Relaxed structures from a DFT study of a Si dangling bond (backed by two O and one Si) near the interface of SiO2 on Si(001) (model 2)

They can include metastable forms and reference structures, such as a clean host or a free molecule. Learned potentials proposed many of the starting structures, and made any amorphous part.

A reaction's end (H7O84Si167, charge +1), relaxed in r2SCAN:
258
Lattice="12.1738 0 0 0 12.1738 0 0.0833 -0.0539 29.9199" pbc="T T T"
H 12.117 8.178 0.053
Si 9.06 6.948 0.209
Si 7.029 10.75 0.546
Si 4.105 5.249 0.664
O 7.846 7.936 0.66
Si 0.93 0.413 0.821
O 8.595 5.577 0.933
H 3.521 1.23 1.119
Si 10.059 3.011 1.095
O 3.866 6.801 1.054
Si 11.159 7.754 1.088
O 2.04 11.424 1.138
Si 4.905 1.76 1.218
Si 0.023 4.095 1.213
Si 10.907 11.646 1.26
Si 7.313 8.841 1.94
O 2.984 9.099 1.882
Si 6.144 0.056 2.213
Si 8.73 4.59 2.234
Si 1.131 2.336 2.3
Si 4.734 3.759 2.368
Si 3.538 7.65 2.41
Si 2.51 10.564 2.449
Si 9.918 1.151 2.485
Si 12.052 6.066 2.458
Si 10.99 9.653 2.462
Si 6.735 4.268 3.535
Si 5.585 7.997 3.505
Si 7.926 0.659 3.636
Si 9.03 9.184 3.619
Si 4.35 11.494 3.612
Si 2.956 3.003 3.679
Si 1.794 6.672 3.7
Si 10.274 5.455 3.82
Si 0.633 10.219 3.824
Si 11.645 1.81 3.876
Si 6.126 6.121 4.895
Si 3.675 1.16 4.974
Si 7.305 2.474 4.991
Si 2.389 4.835 5.05
Si 9.637 7.345 5.043
Si 4.935 9.71 5.013
Si 8.489 10.989 5.016
Si 0.047 12.102 5.127
Si 10.97 3.652 5.159
Si 1.22 8.425 5.164
Si 5.485 1.823 6.35
Si 4.289 5.473 6.308
Si 1.893 0.556 6.416
Si 9.11 3.028 6.426
Si 7.854 6.696 6.402
Si 11.5 7.88 6.43
Si 3.101 9.087 6.401
Si 6.702 10.352 6.402
Si 10.334 11.533 6.4
Si 0.617 4.264 6.486
Si 6.094 0.003 7.737
Si 4.879 3.651 7.716
Si 3.678 7.265 7.744
Si 9.738 1.185 7.76
Si 1.25 2.39 7.771
Si 8.498 4.865 7.764
Si 12.141 6.082 7.816
Si 7.277 8.522 7.765
Si 10.936 9.721 7.777
Si 2.482 10.912 7.773
Si 7.921 0.573 9.109
Si 11.584 1.768 9.117
Si 3.068 3.026 9.117
Si 6.686 4.24 9.125
Si 1.831 6.704 9.12
Si 5.463 7.908 9.131
Si 9.108 9.109 9.12
Si 0.62 10.323 9.111
Si 4.292 11.561 9.12
Si 10.317 5.45 9.153
Si 3.67 1.19 10.495
Si 7.289 2.378 10.464
Si 10.944 3.587 10.464
Si 2.44 4.863 10.455
Si 6.095 6.089 10.476
Si 9.725 7.306 10.486
Si 1.225 8.525 10.504
Si 4.87 9.747 10.492
Si 8.526 10.933 10.487
Si 12.195 12.122 10.509
Si 9.115 2.948 11.813
Si 0.601 4.237 11.788
Si 4.269 5.469 11.816
Si 7.91 6.717 11.847
Si 11.544 7.924 11.849
Si 6.699 10.354 11.843
Si 1.858 0.551 11.875
Si 5.489 1.778 11.869
Si 3.043 9.173 11.866
Si 10.362 11.487 11.867
Si 1.253 2.428 13.138
Si 8.498 4.813 13.089
Si 12.125 6.059 13.128
Si 3.681 7.321 13.141
Si 9.716 1.119 13.207
Si 4.902 3.643 13.172
Si 7.344 8.582 13.218
Si 10.981 9.705 13.318
Si 6.038 12.108 13.268
Si 2.43 10.929 13.35
Si 11.6 1.78 14.444
Si 1.798 6.723 14.386
Si 3.086 3.019 14.5
Si 6.736 4.262 14.522
Si 10.271 5.413 14.458
Si 5.514 7.933 14.51
Si 7.871 0.527 14.604
Si 9.139 9.136 14.697
Si 0.597 10.32 14.767
Si 4.267 11.487 14.751
Si 2.549 4.963 15.688
Si 10.974 3.586 15.768
Si 6.346 6.184 15.826
Si 7.388 2.448 15.858
Si 9.393 7.087 15.87
Si 12.168 0.128 16.007
Si 3.672 1.265 15.966
Si 1.152 8.329 15.989
Si 4.835 9.541 16.102
Si 8.472 10.956 16.147
O 7.863 6.639 16.453
Si 0.621 4.447 16.934
Si 4.218 6.005 17.044
Si 11.482 7.235 17.123
Si 10.11 0.315 17.225
Si 5.564 1.976 17.209
Si 9.336 2.635 17.184
Si 1.806 0.878 17.348
Si 3.203 8.195 17.306
Si 6.708 9.929 17.546
O 12.127 5.81 17.598
O 5.304 3.301 18.117
O 6.064 0.83 18.243
H 2.16 11.915 18.237
H 9.443 10.211 18.253
Si 1.451 2.962 18.497
O 11.301 7.974 18.573
O 9.13 3.382 18.654
Si 4.246 4.373 18.716
O 3 8.522 18.91
O 2.868 3.575 19.046
Si 6.022 11.596 19.016
O 9.986 10.148 19.079
Si 7.196 8.381 19.382
Si 10.559 11.787 19.413
O 6.235 7.07 19.5
O 8.789 7.913 19.503
Si 10.255 8.543 19.61
O 4.536 11.394 19.631
O 0.436 2.874 19.761
O 12.091 11.688 19.899
O 4.831 4.91 20.126
O 7.093 11.649 20.242
Si 8.896 3.194 20.251
O 7.907 1.938 20.482
Si 2.944 8.339 20.52
H 6.928 9.181 20.596
O 9.642 -0.017 20.679
Si 5.352 6.332 20.674
O 2.354 0.051 20.833
Si 8.109 0.439 21.037
O 10.302 2.832 20.96
O 8.24 4.479 20.985
O 4.063 7.264 21.013
O 1.436 7.948 20.968
O 10.993 8.765 20.998
Si 3.679 11.285 20.995
Si 11.892 2.757 21.194
O 3.259 9.75 21.222
Si 0.79 12.127 21.23
O 0.181 1.33 21.802
O 11.67 6.439 21.812
Si 12.207 7.957 21.767
O 6.302 5.978 21.941
O 0.118 3.91 22.226
O 4.59 11.725 22.241
Si 7.333 4.772 22.319
O 0.675 10.985 22.332
H 7.922 0.325 22.482
O 6.59 3.392 22.744
Si 11.992 5.321 22.935
O 0.11 8.659 23.223
O 8.237 5.223 23.585
Si 12.223 10.238 23.61
O 1.136 5.816 23.701
Si 4.603 0.015 23.789
O 4.953 1.583 23.765
O 10.711 10.781 23.795
O 10.799 5.297 23.998
Si 6.107 2.644 24.106
O 3.138 11.91 24.416
Si 9.417 4.788 24.619
O 5.712 11.412 24.648
O 9.541 3.174 24.723
O 7.323 1.852 24.839
O 8.204 10.646 24.769
O 0.959 10.52 24.917
O 3.23 5.235 24.986
O 5.601 6.364 24.956
O 6.317 8.888 24.951
Si 9.72 11.107 25.04
O 5.49 3.763 25.075
O 9.659 0.547 25.245
Si 1.646 5.419 25.174
Si 6.729 10.395 25.362
Si 8.826 1.923 25.454
Si 4.731 5.11 25.496
Si 2.396 10.994 25.518
O 0.964 3.99 25.581
Si 6.047 7.609 25.884
O 3.315 9.719 25.894
O 9.202 5.46 26.074
O 1.278 6.632 26.186
O 10.309 10.18 26.221
O 2.921 2.501 26.497
Si 1.381 2.925 26.741
O 7.385 7.256 26.716
O 0.46 1.566 26.806
O 4.858 7.913 26.936
O 2.173 11.784 26.905
O 8.765 2.248 27.03
O 6.68 10.533 26.991
O 4.708 5.161 27.112
H 3.617 2.605 27.155
Si 8.271 6.027 27.274
Si 3.733 9.001 27.297
O 12.021 8.509 27.491
Si 1.092 7.435 27.586
Si 11.133 9.881 27.571
Si 0.904 0.248 27.675
O 7.288 4.818 27.742
O 12.012 11.219 27.837
O 2.426 8.298 27.933
O 5.424 2.914 28.07
O 1.157 3.703 28.123
Si 5.756 4.509 28.143
O 5.509 0.295 28.262
O 4.42 10.057 28.328
Si 5.837 10.868 28.367
O 9.276 0.158 28.493
Si 8.871 1.727 28.542
O 9.145 6.585 28.522
O 0.916 6.279 28.724
O 10.008 9.795 28.759
Si 5.859 1.678 29.04
O 1.26 0.761 29.172
O 7.451 1.829 29.302
Si 1.31 4.788 29.289
O 9.877 2.65 29.405
O 5.486 5.122 29.604
Si 9.391 11.099 29.583
O 2.877 4.722 29.754

A reaction's end (H7O84Si167, charge +1), relaxed in r2SCAN:
258
Lattice="12.1738 0 0 0 12.1738 0 0.0833 -0.0539 29.9199" pbc="T T T"
H 12.136 8.177 0.066
Si 9.073 6.948 0.209
Si 7.016 10.742 0.538
Si 4.113 5.249 0.678
O 7.859 7.933 0.67
Si 0.941 0.394 0.804
O 8.609 5.576 0.935
H 3.528 1.228 1.14
Si 10.06 3.002 1.081
O 3.88 6.801 1.073
Si 11.17 7.751 1.094
Si 4.914 1.757 1.228
Si 0.024 4.091 1.22
O 2.05 11.415 1.154
Si 10.91 11.634 1.25
Si 7.319 8.842 1.942
O 2.993 9.098 1.904
Si 6.15 0.049 2.217
Si 8.738 4.585 2.232
Si 1.137 2.326 2.29
Si 4.74 3.756 2.378
Si 3.549 7.648 2.428
Si 9.927 1.144 2.477
Si 12.058 6.062 2.467
Si 10.999 9.652 2.467
Si 2.518 10.562 2.467
Si 6.743 4.271 3.538
Si 5.596 8.001 3.518
Si 7.936 0.658 3.635
Si 9.037 9.188 3.624
Si 4.358 11.498 3.625
Si 2.957 3.001 3.681
Si 1.799 6.672 3.712
Si 10.277 5.453 3.825
Si 0.638 10.22 3.836
Si 11.653 1.805 3.871
Si 6.139 6.125 4.902
Si 3.68 1.165 4.984
Si 7.315 2.475 4.992
Si 9.646 7.348 5.047
Si 4.947 9.716 5.026
Si 8.498 10.994 5.023
Si 2.398 4.834 5.056
Si 0.053 12.105 5.136
Si 10.98 3.648 5.158
Si 1.229 8.429 5.177
Si 4.301 5.479 6.31
Si 1.897 0.565 6.428
Si 5.495 1.829 6.355
Si 9.119 3.03 6.428
Si 7.865 6.704 6.411
Si 11.507 7.886 6.439
Si 3.111 9.097 6.413
Si 6.711 10.365 6.415
Si 10.339 11.541 6.412
Si 0.622 4.269 6.489
Si 4.896 3.662 7.718
Si 3.693 7.271 7.749
Si 6.104 0.017 7.753
Si 9.74 1.193 7.773
Si 1.255 2.402 7.782
Si 8.514 4.872 7.767
Si 12.153 6.088 7.823
Si 7.288 8.534 7.774
Si 10.944 9.728 7.788
Si 2.497 10.926 7.787
Si 7.925 0.59 9.133
Si 11.581 1.791 9.128
Si 3.083 3.04 9.115
Si 6.704 4.248 9.129
Si 1.848 6.711 9.124
Si 5.476 7.919 9.14
Si 9.113 9.128 9.136
Si 0.629 10.337 9.118
Si 4.304 11.582 9.143
Si 10.33 5.463 9.16
Si 3.687 1.226 10.511
Si 7.299 2.401 10.489
Si 10.943 3.61 10.486
Si 2.47 4.875 10.461
Si 6.116 6.096 10.477
Si 9.73 7.32 10.491
Si 1.246 8.536 10.501
Si 4.883 9.756 10.504
Si 8.528 10.948 10.513
Si 0.034 12.143 10.508
Si 0.627 4.238 11.785
Si 4.303 5.472 11.827
Si 11.553 7.949 11.838
Si 1.866 0.584 11.87
Si 5.5 1.816 11.903
Si 9.115 2.984 11.853
Si 7.922 6.728 11.861
Si 3.055 9.182 11.876
Si 6.7 10.362 11.876
Si 10.369 11.543 11.873
Si 8.475 4.847 13.146
Si 12.173 6.086 13.095
Si 3.73 7.327 13.138
Si 9.73 1.165 13.244
Si 1.261 2.443 13.162
Si 4.941 3.685 13.236
Si 7.35 8.569 13.242
Si 11.032 9.75 13.294
Si 2.448 10.966 13.328
Si 6.042 12.135 13.281
Si 10.319 5.372 14.45
Si 1.836 6.737 14.362
Si 11.613 1.829 14.501
Si 3.099 3.028 14.518
Si 7.879 0.535 14.608
Si 5.525 7.937 14.561
Si 6.754 4.313 14.658
Si 9.143 9.239 14.67
Si 0.624 10.402 14.755
Si 4.26 11.515 14.752
Si 10.007 7.31 15.627
Si 2.45 4.943 15.685
Si 7.389 2.427 15.91
Si 10.967 3.609 15.879
Si 1.341 8.437 15.9
Si 3.66 1.273 15.991
Si 6.119 6.182 16.007
Si 12.156 0.162 16.053
Si 4.884 9.6 16.103
Si 8.502 11.009 16.166
Si 0.601 4.514 17.038
Si 4.028 5.974 17.072
O 7.293 6.704 17.105
Si 11.791 7.418 17.116
Si 5.557 1.921 17.247
Si 9.332 2.57 17.245
Si 10.113 0.247 17.294
Si 3.269 8.257 17.314
Si 1.791 0.928 17.384
Si 6.779 9.928 17.505
O 0.084 5.962 17.682
O 5.267 3.258 18.13
O 6.03 0.742 18.26
H 2.155 11.969 18.27
Si 7.354 7.748 18.391
O 11.398 8.338 18.374
Si 1.445 3.006 18.589
O 9.109 3.322 18.705
Si 4.248 4.358 18.747
O 2.977 8.585 18.892
O 8.874 7.696 19.016
Si 6.034 11.51 19.062
O 2.873 3.588 19.154
O 9.746 10.119 19.275
Si 10.184 8.585 19.411
O 6.289 7.246 19.519
Si 10.433 11.58 19.451
O 4.531 11.276 19.628
O 0.421 2.907 19.836
O 12.014 11.56 19.862
O 4.963 4.963 20.057
Si 8.865 3.158 20.306
O 7.068 11.603 20.307
Si 2.908 8.317 20.497
O 7.846 1.927 20.554
Si 5.418 6.41 20.626
O 9.632 0.06 20.697
O 2.299 12.134 20.767
O 4.059 7.249 20.932
O 1.395 7.886 20.881
O 10.851 8.39 20.854
O 10.274 2.841 21.027
O 8.207 4.467 20.996
Si 3.637 11.225 20.979
Si 8.094 0.415 21.079
Si 0.727 12.01 21.162
Si 11.859 2.678 21.255
O 3.219 9.696 21.262
Si 12.135 7.787 21.645
O 11.774 6.22 21.748
H 7.601 9.317 21.681
O 0.13 1.211 21.755
O 6.327 6.038 21.92
H 7.697 8.733 22.131
O 4.538 11.731 22.209
Si 7.309 4.796 22.324
O 0.645 10.878 22.279
O 0.119 3.728 22.384
H 7.905 0.287 22.524
O 6.52 3.443 22.766
Si 12.021 5.203 22.966
O 12.168 8.542 23.088
Si 12.184 10.107 23.532
O 8.23 5.218 23.592
O 1.154 5.738 23.726
Si 4.57 -0.008 23.765
O 4.935 1.56 23.768
O 10.695 10.7 23.779
O 10.801 5.289 24.004
Si 6.083 2.632 24.107
O 3.106 11.859 24.387
Si 9.416 4.776 24.615
O 5.688 11.375 24.607
O 9.539 3.161 24.718
O 7.322 1.838 24.804
O 0.96 10.351 24.828
O 8.189 10.627 24.766
O 3.233 5.199 25.042
O 5.608 6.33 24.971
O 6.311 8.86 24.955
Si 9.713 11.073 25.014
O 5.475 3.715 25.129
O 9.658 0.519 25.203
Si 1.648 5.38 25.208
Si 6.708 10.377 25.342
Si 8.825 1.896 25.425
Si 4.74 5.082 25.528
Si 2.358 10.906 25.454
O 0.968 3.958 25.633
Si 6.046 7.585 25.893
O 3.317 9.67 25.866
O 9.203 5.443 26.077
O 1.265 6.611 26.193
O 10.293 10.165 26.219
O 2.904 2.4 26.565
O 7.384 7.237 26.729
O 0.437 1.538 26.827
Si 1.377 2.882 26.782
O 2.095 11.698 26.834
O 4.859 7.892 26.948
O 8.757 2.205 27.009
O 6.651 10.537 26.972
O 4.728 5.159 27.143
H 3.627 2.635 27.157
Si 8.281 6.014 27.28
Si 3.724 8.979 27.283
O 12.002 8.487 27.498
Si 1.08 7.419 27.587
Si 11.107 9.855 27.57
Si 0.887 0.199 27.659
O 7.309 4.803 27.772
O 2.414 8.285 27.927
O 11.976 11.194 27.863
O 5.429 2.913 28.091
O 1.167 3.665 28.165
Si 5.775 4.503 28.169
O 5.488 0.288 28.271
O 4.398 10.05 28.311
Si 5.814 10.861 28.351
O 9.278 0.138 28.493
Si 8.87 1.706 28.527
O 9.158 6.583 28.524
O 0.912 6.262 28.729
O 9.981 9.766 28.76
Si 5.859 1.666 29.046
O 1.293 0.701 29.151
O 7.454 1.805 29.296
Si 1.316 4.779 29.303
O 9.872 2.636 29.392
O 5.503 5.117 29.631
Si 9.382 11.08 29.58
O 2.884 4.73 29.768

A reaction's end (H7O84Si167, charge +1), relaxed in HSE06:
258
Lattice="12.1738 0 0 0 12.1738 0 0.0833 -0.0539 29.9199" pbc="T T T"
H 12.1 8.155 0.068
Si 9.048 6.94 0.237
Si 7.033 10.743 0.557
Si 4.106 5.252 0.689
O 7.837 7.924 0.694
Si 0.935 0.403 0.837
O 8.595 5.568 0.96
Si 10.054 3.007 1.113
O 3.893 6.801 1.091
Si 11.147 7.745 1.113
H 3.526 1.224 1.173
Si 4.913 1.752 1.249
Si 0.013 4.096 1.237
O 2.047 11.426 1.171
Si 10.914 11.637 1.286
O 2.989 9.099 1.908
Si 7.313 8.842 1.964
Si 6.155 0.048 2.231
Si 1.131 2.336 2.305
Si 8.735 4.587 2.26
Si 4.743 3.757 2.385
Si 3.546 7.653 2.436
Si 9.925 1.147 2.5
Si 12.048 6.064 2.483
Si 10.995 9.647 2.485
Si 2.517 10.561 2.474
Si 5.59 8.006 3.529
Si 6.739 4.269 3.554
Si 9.032 9.188 3.636
Si 4.359 11.493 3.628
Si 7.934 0.658 3.651
Si 2.958 3.003 3.686
Si 1.795 6.675 3.714
Si 10.274 5.456 3.841
Si 0.638 10.217 3.842
Si 11.651 1.813 3.885
Si 6.133 6.126 4.908
Si 3.681 1.163 4.98
Si 7.31 2.475 5.003
Si 4.942 9.716 5.033
Si 8.495 10.993 5.03
Si 2.393 4.835 5.056
Si 9.639 7.35 5.056
Si 0.051 12.104 5.135
Si 10.976 3.653 5.169
Si 1.224 8.426 5.179
Si 4.293 5.477 6.311
Si 1.898 0.561 6.419
Si 5.488 1.828 6.356
Si 9.116 3.031 6.432
Si 7.859 6.702 6.413
Si 11.502 7.885 6.439
Si 3.105 9.092 6.411
Si 6.709 10.36 6.415
Si 10.339 11.538 6.409
Si 0.622 4.269 6.492
Si 6.098 0.012 7.742
Si 4.885 3.659 7.717
Si 3.683 7.268 7.747
Si 9.743 1.191 7.764
Si 1.256 2.396 7.77
Si 8.506 4.871 7.768
Si 12.146 6.088 7.82
Si 7.282 8.529 7.772
Si 10.941 9.727 7.784
Si 2.485 10.919 7.775
Si 7.925 0.583 9.109
Si 11.591 1.776 9.114
Si 3.072 3.036 9.113
Si 6.692 4.247 9.123
Si 1.837 6.713 9.12
Si 5.467 7.914 9.13
Si 9.112 9.118 9.124
Si 0.625 10.332 9.112
Si 4.295 11.572 9.118
Si 10.324 5.458 9.155
Si 3.673 1.204 10.487
Si 7.293 2.387 10.46
Si 10.952 3.596 10.459
Si 2.445 4.872 10.451
Si 6.104 6.096 10.47
Si 9.731 7.315 10.486
Si 1.23 8.535 10.501
Si 4.872 9.756 10.482
Si 8.532 10.945 10.484
Si 12.2 12.133 10.505
Si 9.123 2.956 11.801
Si 0.607 4.248 11.783
Si 4.279 5.479 11.805
Si 7.914 6.727 11.843
Si 11.549 7.938 11.845
Si 6.698 10.368 11.827
Si 1.864 0.566 11.865
Si 5.489 1.792 11.859
Si 3.049 9.188 11.856
Si 10.369 11.502 11.861
Si 1.258 2.439 13.13
Si 8.506 4.818 13.075
Si 12.125 6.069 13.117
Si 3.69 7.333 13.121
Si 9.721 1.135 13.197
Si 4.909 3.658 13.165
Si 7.354 8.602 13.199
Si 6.036 12.122 13.248
Si 10.99 9.724 13.31
Si 2.433 10.945 13.336
Si 11.606 1.795 14.436
Si 10.272 5.42 14.447
Si 1.806 6.737 14.357
Si 3.091 3.036 14.489
Si 6.749 4.264 14.512
Si 5.523 7.949 14.484
Si 7.874 0.518 14.573
Si 9.141 9.157 14.677
Si 4.27 11.504 14.734
Si 0.608 10.347 14.754
Si 2.543 4.982 15.667
Si 7.406 2.436 15.832
Si 10.983 3.602 15.761
Si 6.363 6.203 15.791
Si 9.402 7.109 15.841
Si 1.164 8.344 15.948
Si 12.168 0.149 16
Si 3.674 1.281 15.956
Si 4.835 9.552 16.081
Si 8.514 10.99 16.12
O 7.867 6.674 16.427
Si 0.613 4.5 16.934
Si 4.229 6.032 16.99
Si 11.487 7.293 17.088
Si 10.117 0.278 17.224
Si 5.572 2.005 17.183
Si 9.357 2.603 17.153
Si 1.796 0.938 17.339
Si 3.202 8.203 17.275
Si 6.751 9.952 17.474
O 12.113 5.864 17.578
O 5.315 3.342 18.063
H 2.156 11.994 18.246
O 6.044 0.888 18.301
Si 1.462 3.032 18.501
O 11.328 8.111 18.479
O 9.106 3.371 18.613
Si 4.27 4.42 18.67
O 3.005 8.493 18.888
Si 5.939 11.599 18.899
O 2.896 3.63 19.022
O 9.884 10.163 19.193
Si 7.302 8.401 19.285
O 8.835 7.851 19.396
Si 10.514 11.643 19.373
O 6.243 7.204 19.547
Si 10.256 8.637 19.529
O 4.542 11.361 19.642
O 0.478 2.963 19.789
O 12.068 11.67 19.852
O 4.901 4.962 20.057
Si 8.897 3.217 20.205
O 7.086 11.642 20.275
O 7.878 1.958 20.451
Si 2.929 8.306 20.495
H 7.15 9.256 20.534
H 7.197 10.697 20.561
O 9.66 0.037 20.655
Si 5.376 6.372 20.666
O 2.33 0.018 20.808
O 10.295 2.835 20.908
O 1.433 7.9 20.939
O 8.236 4.476 20.967
O 4.061 7.255 21.011
O 10.971 8.631 20.96
Si 3.64 11.258 20.991
Si 8.203 0.53 21.065
Si 11.885 2.756 21.182
O 3.243 9.721 21.194
Si 0.75 12.099 21.176
O 0.163 1.312 21.742
Si 12.193 7.893 21.728
O 11.71 6.362 21.82
O 6.321 5.986 21.927
O 4.57 11.694 22.225
O 0.063 3.842 22.298
Si 7.343 4.775 22.308
O 0.635 10.979 22.298
H 7.937 0.347 22.487
O 6.594 3.397 22.737
Si 11.993 5.277 22.971
O 0.107 8.632 23.171
O 8.255 5.207 23.572
Si 12.218 10.203 23.571
O 4.986 1.552 23.728
O 1.145 5.759 23.726
Si 4.608 -0.008 23.776
O 10.708 10.742 23.803
O 10.802 5.306 24.04
Si 6.11 2.638 24.091
O 3.155 11.9 24.42
Si 9.415 4.789 24.635
O 5.73 11.376 24.602
O 7.333 1.86 24.825
O 9.542 3.177 24.751
O 8.208 10.629 24.776
O 0.976 10.488 24.862
O 3.228 5.23 25.024
O 5.607 6.344 24.964
O 6.331 8.866 24.968
Si 9.725 11.091 25.044
O 5.464 3.74 25.055
O 9.651 0.536 25.22
Si 1.644 5.401 25.207
Si 6.731 10.377 25.365
Si 8.83 1.914 25.46
Si 4.733 5.093 25.503
Si 2.387 10.978 25.5
O 0.97 3.979 25.634
Si 6.039 7.589 25.898
O 3.309 9.714 25.898
O 9.172 5.463 26.084
O 1.263 6.624 26.198
O 10.307 10.185 26.239
O 2.91 2.462 26.549
O 0.448 1.564 26.849
Si 1.379 2.912 26.789
O 7.359 7.236 26.753
O 4.835 7.896 26.924
O 2.138 11.769 26.877
O 8.763 2.209 27.038
O 6.66 10.545 26.986
O 4.732 5.137 27.115
H 3.614 2.606 27.187
Si 8.258 6.016 27.302
Si 3.723 8.991 27.297
O 12.012 8.504 27.505
Si 1.08 7.429 27.594
Si 11.126 9.876 27.589
Si 0.899 0.232 27.689
O 7.292 4.798 27.773
O 2.415 8.293 27.93
O 12.008 11.207 27.856
O 5.416 2.901 28.1
O 1.171 3.692 28.169
Si 5.758 4.491 28.165
O 5.485 0.279 28.291
O 4.424 10.032 28.33
Si 5.829 10.858 28.376
O 9.289 0.154 28.529
O 9.129 6.577 28.549
Si 8.866 1.714 28.56
O 0.909 6.276 28.733
O 10.006 9.792 28.776
Si 5.847 1.659 29.063
O 1.274 0.724 29.185
O 7.441 1.801 29.304
Si 1.303 4.794 29.319
O 9.851 2.653 29.425
O 5.472 5.115 29.614
Si 9.397 11.092 29.61
O 2.861 4.746 29.802
